Relaxed surfaces of BaLaO (P4/nmm)

Miller indices refer to the conventional cell with roughly a = 4.2 Å, c = 12.9 Å. A slab's termination, or an adsorbate's site, needn't be the most stable one. Unless it was free, the lattice is the bulk crystal's, which may come from another functional.

A (001) slab (4 Ba, 4 La and 4 O atoms, net moment 0.7 μB), relaxed in RPBE with the first 4 atoms held:
12
Lattice="4.2813 0 0 0 8.5843 0 0 0 25.4363" pbc="T T F"
Ba 1.07 1.105 6.878
Ba 1.07 5.397 6.878
Ba 3.211 3.292 10.344
Ba 3.211 7.584 10.344
La 1.07 1.115 14.019
La 1.07 5.419 14.029
O 3.211 1.118 15.164
O 1.07 3.271 15.165
O 3.211 5.409 15.161
O 1.07 7.568 15.187
La 3.211 3.271 16.239
La 3.211 7.567 16.246

A (001) slab with C added as an adsorbate (8 Ba, 1 C, 8 La and 8 O atoms, net moment 2.2 μB), relaxed in RPBE with the first 8 atoms held:
25
Lattice="8.5626 0 0 0 8.5843 0 0 0 25.4363" pbc="T T F"
Ba 1.07 1.105 6.878
Ba 5.352 1.105 6.878
Ba 1.07 5.397 6.878
Ba 5.352 5.397 6.878
Ba 3.211 3.292 10.344
Ba 7.492 3.292 10.344
Ba 3.211 7.584 10.344
Ba 7.492 7.584 10.344
La 5.352 5.431 13.842
La 5.352 1.137 14.058
La 1.07 5.43 14.05
La 1.07 1.138 14.818
O 5.352 3.273 14.888
O 3.198 5.432 14.891
O 7.505 5.432 14.891
O 5.352 7.587 14.892
O 3.364 1.139 15.572
O 7.339 1.139 15.572
O 1.07 3.438 15.569
O 1.07 7.426 15.565
La 3.516 3.593 16.364
La 7.187 3.593 16.364
La 3.514 7.27 16.364
La 7.189 7.27 16.364
C 5.352 5.425 17.066

A (001) slab with C added as an adsorbate (8 Ba, 1 C, 8 La and 8 O atoms, net moment 1.1 μB), relaxed in RPBE with the first 8 atoms held:
25
Lattice="8.5626 0 0 0 8.5843 0 0 0 25.4363" pbc="T T F"
Ba 1.07 1.105 6.878
Ba 5.352 1.105 6.878
Ba 1.07 5.397 6.878
Ba 5.352 5.397 6.878
Ba 3.211 3.292 10.344
Ba 7.492 3.292 10.344
Ba 3.211 7.584 10.344
Ba 7.492 7.584 10.344
La 1.066 1.136 13.9
La 5.354 1.131 14.136
La 1.075 5.429 14.079
La 5.341 5.435 14.773
O 3.223 1.134 14.929
O 7.484 1.136 14.948
O 1.06 3.296 14.905
O 1.059 7.561 14.901
O 3.088 5.43 15.484
O 7.604 5.428 15.512
O 5.362 3.146 15.637
O 5.364 7.711 15.65
La 2.873 2.985 16.415
La 7.806 3.01 16.404
La 7.81 7.85 16.41
La 2.867 7.873 16.421
C 1.1 1.132 17.07

A (001) slab with C added as an adsorbate (8 Ba, 1 C, 8 La and 8 O atoms, net moment 0.2 μB), relaxed in RPBE with the first 20 atoms held:
25
Lattice="8.5626 0 0 0 8.5843 0 0 0 25.4363" pbc="T T F"
La 3.211 3.281 6.663
La 7.492 3.281 6.663
La 3.211 7.573 6.663
La 7.492 7.573 6.663
O 3.211 1.141 7.746
O 7.492 1.141 7.746
O 1.07 3.28 7.739
O 5.352 3.28 7.739
O 3.211 5.433 7.746
O 7.492 5.433 7.746
O 1.07 7.572 7.739
O 5.352 7.572 7.739
La 1.07 1.143 8.878
La 5.352 1.143 8.878
La 1.07 5.435 8.878
La 5.352 5.435 8.878
Ba 3.211 3.292 12.592
Ba 7.492 3.292 12.592
Ba 3.211 7.584 12.592
Ba 7.492 7.584 12.592
C 3.211 3.291 15.368
Ba 1.305 1.387 15.997
Ba 5.116 1.382 15.993
Ba 1.306 5.201 15.994
Ba 5.116 5.196 15.998

A (001) slab (8 Ba, 8 La and 8 O atoms, net moment 4.6 μB), relaxed in RPBE with the first 8 atoms held:
24
Lattice="8.5626 0 0 0 8.5843 0 0 0 25.4363" pbc="T T F"
Ba 1.07 1.105 6.878
Ba 5.352 1.105 6.878
Ba 1.07 5.397 6.878
Ba 5.352 5.397 6.878
Ba 3.211 3.292 10.344
Ba 7.492 3.292 10.344
Ba 3.211 7.584 10.344
Ba 7.492 7.584 10.344
La 1.07 1.147 14.031
La 5.352 1.148 14.032
La 1.07 5.438 14.007
La 5.352 5.439 14.014
O 3.209 5.439 15.142
O 7.494 5.439 15.142
O 3.21 1.147 15.167
O 7.493 1.147 15.167
O 1.07 3.294 15.162
O 5.352 3.294 15.159
O 1.07 7.584 15.161
O 5.352 7.585 15.156
La 3.209 3.3 16.242
La 7.494 3.3 16.242
La 3.21 7.578 16.241
La 7.494 7.578 16.241

A (001) slab with O added as an adsorbate (8 Ba, 8 La and 9 O atoms, net moment 1.8 μB), relaxed in RPBE with the first 20 atoms held:
25
Lattice="8.5626 0 0 0 8.5843 0 0 0 25.4363" pbc="T T F"
La 3.211 3.281 6.663
La 7.492 3.281 6.663
La 3.211 7.573 6.663
La 7.492 7.573 6.663
O 3.211 1.141 7.746
O 7.492 1.141 7.746
O 1.07 3.28 7.739
O 5.352 3.28 7.739
O 3.211 5.433 7.746
O 7.492 5.433 7.746
O 1.07 7.572 7.739
O 5.352 7.572 7.739
La 1.07 1.143 8.878
La 5.352 1.143 8.878
La 1.07 5.435 8.878
La 5.352 5.435 8.878
Ba 3.211 3.292 12.592
Ba 7.492 3.292 12.592
Ba 3.211 7.584 12.592
Ba 7.492 7.584 12.592
Ba 5.135 4.749 16.092
Ba 5.759 0.392 16.424
Ba 0.997 1.865 16.397
Ba 0.686 6.457 16.556
O 8.131 8.559 16.686

A (001) slab with O added as an adsorbate (8 Ba, 8 La and 9 O atoms, net moment 2.6 μB), relaxed in RPBE with the first 8 atoms held:
25
Lattice="8.5626 0 0 0 8.5843 0 0 0 25.4363" pbc="T T F"
Ba 1.07 1.105 6.878
Ba 5.352 1.105 6.878
Ba 1.07 5.397 6.878
Ba 5.352 5.397 6.878
Ba 3.211 3.292 10.344
Ba 7.492 3.292 10.344
Ba 3.211 7.584 10.344
Ba 7.492 7.584 10.344
La 1.006 1.146 13.91
La 5.416 1.146 13.914
La 1.159 5.437 14.095
La 5.265 5.437 14.097
O 3.21 1.146 14.684
O 3.213 5.437 15.08
O 7.489 5.437 15.14
O 1.055 3.226 15.18
O 5.367 3.222 15.186
O 1.056 7.649 15.179
O 5.367 7.653 15.185
O 7.495 1.146 15.312
La 7.494 3.334 16.181
La 7.494 7.541 16.179
La 3.21 3.019 16.337
La 3.21 7.855 16.335
O 3.211 1.145 17.479

A (001) slab with O added as an adsorbate (8 Ba, 8 La and 9 O atoms, net moment 0.7 μB), relaxed in RPBE with the first 20 atoms held:
25
Lattice="8.5626 0 0 0 8.5843 0 0 0 25.4363" pbc="T T F"
La 3.211 3.281 6.663
La 7.492 3.281 6.663
La 3.211 7.573 6.663
La 7.492 7.573 6.663
O 3.211 1.141 7.746
O 7.492 1.141 7.746
O 1.07 3.28 7.739
O 5.352 3.28 7.739
O 3.211 5.433 7.746
O 7.492 5.433 7.746
O 1.07 7.572 7.739
O 5.352 7.572 7.739
La 1.07 1.143 8.878
La 5.352 1.143 8.878
La 1.07 5.435 8.878
La 5.352 5.435 8.878
Ba 3.211 3.292 12.592
Ba 7.492 3.292 12.592
Ba 3.211 7.584 12.592
Ba 7.492 7.584 12.592
O 8.047 7.149 15.271
Ba 0.961 5.281 15.942
Ba 0.545 0.674 16.038
Ba 5.718 6.715 16.113
Ba 5.017 2.364 16.373

A (001) slab (8 Ba, 8 La and 8 O atoms, net moment 2.8 μB), relaxed in RPBE with the first 20 atoms held:
24
Lattice="8.5626 0 0 0 8.5843 0 0 0 25.4363" pbc="T T F"
La 3.211 3.281 6.663
La 7.492 3.281 6.663
La 3.211 7.573 6.663
La 7.492 7.573 6.663
O 3.211 1.141 7.746
O 7.492 1.141 7.746
O 1.07 3.28 7.739
O 5.352 3.28 7.739
O 3.211 5.433 7.746
O 7.492 5.433 7.746
O 1.07 7.572 7.739
O 5.352 7.572 7.739
La 1.07 1.143 8.878
La 5.352 1.143 8.878
La 1.07 5.435 8.878
La 5.352 5.435 8.878
Ba 3.211 3.292 12.592
Ba 7.492 3.292 12.592
Ba 3.211 7.584 12.592
Ba 7.492 7.584 12.592
Ba 5.35 0.458 16.197
Ba 1.073 1.929 16.226
Ba 5.355 4.747 16.189
Ba 1.073 6.223 16.213
